Relaxed point defects in Cu6Rb3I13Y4O4 (Pmma)

Each is one defect in a periodic cell, named by the atoms that it adds and removes. Nearby atoms may have rearranged, and its site needn't be the most stable one. Unless it was free, the lattice is the bulk crystal's, which may come from another functional.

One Cu vacancy (Cu23I52O16Rb12Y16, net moment 1 μB), relaxed in r2SCAN:
119
Lattice="11.0341 0 0 22.0682 11.1121 0 0 0 30.193" pbc="T T T"
O 5.517 1.396 0
O 8.275 1.396 -0.001
O 11.034 1.396 0
O 13.793 1.396 0.001
O 11.034 4.173 0
O 13.793 4.173 0
O 16.551 4.173 0
O 19.31 4.173 0
O 16.551 6.951 0
O 19.31 6.951 0
O 22.068 6.951 0
O 24.827 6.951 0
O 22.068 9.728 0
O 24.827 9.728 0.001
O 27.585 9.728 0
O 30.344 9.728 -0.001
Y 4.138 0.006 1.085
Y 9.654 0.006 1.085
Y 6.896 2.789 1.095
Y 12.413 2.79 1.095
Y 15.172 5.562 1.094
Y 20.689 5.562 1.094
Y 17.93 8.335 1.094
Y 23.447 8.335 1.095
I 1.379 0.006 3.005
I 6.896 0.006 3.005
I 9.655 2.772 3.012
I 15.171 2.772 3.014
I 12.413 5.563 3.008
I 17.93 5.562 3.009
I 20.686 8.352 3.014
I 26.208 8.352 3.013
I 6.899 2.392 6.497
I 12.396 2.44 6.493
I 23.457 8.69 6.455
I 17.909 8.752 6.547
I 15.191 5.564 6.648
I 20.656 5.577 6.631
Rb 4.102 0.023 6.858
Rb 9.677 0.001 6.868
Cu 10.946 3.838 8.144
Cu 22.051 7.288 8.139
Cu 8.273 3.849 8.158
Cu 13.831 3.851 8.157
Cu 16.569 3.857 8.172
Cu 16.498 7.295 8.188
Cu 19.369 7.329 8.17
Cu 24.817 7.256 8.155
I 12.369 5.545 9.707
I 17.959 5.592 9.728
I 15.179 2.36 9.836
I 9.628 2.373 9.878
I 20.744 8.792 9.852
I 26.141 8.76 9.871
Rb 28.982 11 11.101
Rb 1.347 0.17 11.309
Rb 15.144 5.646 12.317
Rb 20.724 5.221 12.89
I 6.712 3.087 13.24
I 17.99 7.79 13.422
I 23.356 7.957 13.37
I 12.684 3.287 13.543
I 9.567 0.054 13.648
I 26.252 10.987 13.627
Cu 8.084 1.784 15.039
Cu 5.517 1.723 15.097
Cu 27.585 9.156 15.097
Cu 19.386 9.266 15.063
Cu 24.75 9.266 15.13
Cu 22.068 9.471 15.097
Cu 13.984 1.784 15.154
I 1.467 0.054 16.545
I 28.918 10.987 16.567
I 9.384 3.287 16.65
I 26.146 7.79 16.771
I 20.781 7.957 16.823
I 15.356 3.087 16.953
Rb 12.378 5.221 17.303
Rb 17.959 5.646 17.876
Rb 9.687 0.17 18.884
Rb 26.188 11 19.092
I 12.44 2.373 20.315
I 17.996 8.76 20.322
I 23.392 8.792 20.341
I 6.889 2.36 20.358
I 20.733 5.545 20.486
I 15.143 5.592 20.465
Cu 11.122 3.838 22.049
Cu 13.796 3.849 22.035
Cu 8.237 3.851 22.036
Cu 16.533 3.857 22.021
Cu 16.605 7.295 22.005
Cu 19.319 7.256 22.038
Cu 24.767 7.329 22.023
Cu 22.086 7.288 22.054
Rb 1.357 0.001 23.326
Rb 6.932 0.023 23.335
I 17.911 5.564 23.545
I 12.446 5.577 23.562
I 26.227 8.752 23.646
I 9.672 2.44 23.7
I 15.169 2.392 23.696
I 20.68 8.69 23.738
I 4.138 0.006 27.188
I 9.655 0.006 27.188
I 6.897 2.772 27.179
I 12.414 2.772 27.181
I 15.173 5.562 27.184
I 20.689 5.563 27.185
I 17.928 8.352 27.18
I 23.45 8.352 27.18
Y 1.38 0.006 29.108
Y 6.896 0.006 29.108
Y 9.655 2.79 29.098
Y 15.172 2.789 29.098
Y 12.413 5.562 29.099
Y 17.93 5.562 29.099
Y 20.689 8.335 29.098
Y 26.206 8.335 29.099
